Relaxed crystal structures

Ta3Ni5Sb5 (C2), relaxed in r2SCAN:
{"group": "I2", "cell": {"a": 9.23, "b": 5.945, "c": 9.246, "beta": 90.31}, "sites": [["Ta", "2a", 0, 0, 0], ["Ta", "4c", 0.8027, 0.007, 0.601], ["Ni", "2b", 0.5, 0.2892, 0], ["Ni", "4c", 0.1092, 0.2413, 0.1937], ["Ni", "4c", 0.3032, 0.257, 0.5828], ["Sb", "2a", 0, 0.4988, 0], ["Sb", "4c", 0.8219, 0.5073, 0.5971], ["Sb", "4c", 0.6145, 0.5107, 0.2075]]}
